Relaxed crystal structures

Pd5AgSn3 (P63/mcm), relaxed in r2SCAN:
{"group": "P6_3/mcm", "cell": {"a": 7.924, "c": 5.675}, "sites": [["Pd", "4d", "1/3", "2/3", 0], ["Pd", "6g", 0.3054, 0, 0.25], ["Ag", "2b", 0, 0, 0], ["Sn", "6g", 0.6372, 0, 0.25]]}

Pd13Sn2 (P-1), relaxed in r2SCAN:
{"group": "P-1", "cell": {"a": 4.825, "b": 6.264, "c": 8.384, "alpha": 102.4, "beta": 106.26, "gamma": 97.78}, "sites": [["Pd", "1a", 0, 0, 0], ["Pd", "2i", -0.0003, 0.0002, 0.3322], ["Pd", "2i", 0.2013, 0.3963, 0.599], ["Pd", "2i", 0.2022, 0.3991, 0.9338], ["Pd", "2i", 0.3984, 0.7993, 0.1999], ["Pd", "2i", 0.3998, 0.8009, 0.8669], ["Pd", "2i", 0.3998, 0.8024, 0.5348], ["Sn", "2i", 0.1977, 0.4006, 0.2656]]}

SrPd5Sn3 (Cmcm), relaxed in r2SCAN:
{"group": "Cmcm", "cell": {"a": 4.147, "b": 13.774, "c": 13.383}, "sites": [["Sr", "4c", 0, 0.163, 0.25], ["Pd", "4a", 0, 0, 0], ["Pd", "8f", 0, 0.1926, 0.5713], ["Pd", "8f", 0, 0.4562, 0.1439], ["Sn", "4c", 0, 0.8935, 0.25], ["Sn", "8f", 0, 0.3771, 0.5405]]}

SrPd5Sn3 (Pnma), relaxed in r2SCAN:
{"group": "Pnma", "cell": {"a": 21.414, "b": 4.395, "c": 7.634}, "sites": [["Sr", "4c", 0.1446, 0.25, 0.8851], ["Pd", "4c", 0.3037, 0.25, 0.7187], ["Pd", "4c", 0.4927, 0.25, 0.3555], ["Pd", "4c", 0.0192, 0.25, 0.6065], ["Pd", "4c", 0.1117, 0.25, 0.3403], ["Pd", "4c", 0.2842, 0.25, 0.1098], ["Sn", "4c", 0.4076, 0.25, 0.0718], ["Sn", "4c", 0.2319, 0.25, 0.4201], ["Sn", "4c", 0.4299, 0.25, 0.6544]]}

SrPd5Sn3 (Pnma), relaxed in PBEsol:
{"group": "Pnma", "cell": {"a": 21.064, "b": 4.361, "c": 7.612}, "sites": [["Sr", "4c", 0.1443, 0.25, 0.8881], ["Pd", "4c", 0.3039, 0.25, 0.7344], ["Pd", "4c", 0.4916, 0.25, 0.3533], ["Pd", "4c", 0.0191, 0.25, 0.6053], ["Pd", "4c", 0.1108, 0.25, 0.3386], ["Pd", "4c", 0.2814, 0.25, 0.1256], ["Sn", "4c", 0.4056, 0.25, 0.0717], ["Sn", "4c", 0.2309, 0.25, 0.4371], ["Sn", "4c", 0.43, 0.25, 0.6529]]}

Pd6Ag5Sn (P2/m), relaxed in r2SCAN:
{"group": "P2/m", "cell": {"a": 4.683, "b": 6.032, "c": 7.012, "beta": 99.58}, "sites": [["Pd", "2i", 0, 0.2571, 0], ["Pd", "4o", 0.3502, 0.2525, 0.6748], ["Ag", "1d", 0.5, 0, 0], ["Ag", "2m", 0.1551, 0, 0.3367], ["Ag", "2n", 0.1566, 0.5, 0.3438], ["Sn", "1e", 0.5, 0.5, 0]]}

Pd6Ag5Sn (Pmmm), relaxed in r2SCAN:
{"group": "Pmmm", "cell": {"a": 4.083, "b": 4.125, "c": 11.578}, "sites": [["Sn", "1a", 0, 0, 0], ["Pd", "1f", 0.5, 0.5, 0], ["Pd", "2r", 0, 0.5, 0.1614], ["Pd", "2s", 0.5, 0, 0.1614], ["Ag", "2q", 0, 0, 0.3301], ["Ag", "2t", 0.5, 0.5, 0.329], ["Pd", "1d", 0.5, 0, 0.5], ["Ag", "1g", 0, 0.5, 0.5]]}

TaPd12Sn3 (P4/mmm), relaxed in r2SCAN:
{"group": "P4/mmm", "cell": {"a": 3.98, "c": 15.993}, "sites": [["Ta", "1a", 0, 0, 0], ["Pd", "1c", 0.5, 0.5, 0], ["Pd", "1d", 0.5, 0.5, 0.5], ["Pd", "2h", 0.5, 0.5, 0.2451], ["Pd", "4i", 0, 0.5, 0.1177], ["Pd", "4i", 0, 0.5, 0.3737], ["Sn", "1b", 0, 0, 0.5], ["Sn", "2g", 0, 0, 0.252]]}

TaPd12Sn3 (Im-3m), relaxed in r2SCAN:
{"group": "Im-3m", "cell": {"a": 7.969}, "sites": [["Ta", "2a", 0, 0, 0], ["Sn", "6b", 0, 0.5, 0.5], ["Pd", "24h", 0, 0.2458, 0.2458]]}

Pd5Sn (Cmme), relaxed in r2SCAN:
{"group": "Cmme", "cell": {"a": 5.691, "b": 7.667, "c": 8.612}, "sites": [["Pd", "4a", 0.25, 0, 0], ["Pd", "4g", 0, 0.25, 0.1687], ["Pd", "4g", 0, 0.25, 0.4987], ["Pd", "8l", 0.25, 0, 0.3345], ["Sn", "4g", 0, 0.25, 0.8267]]}
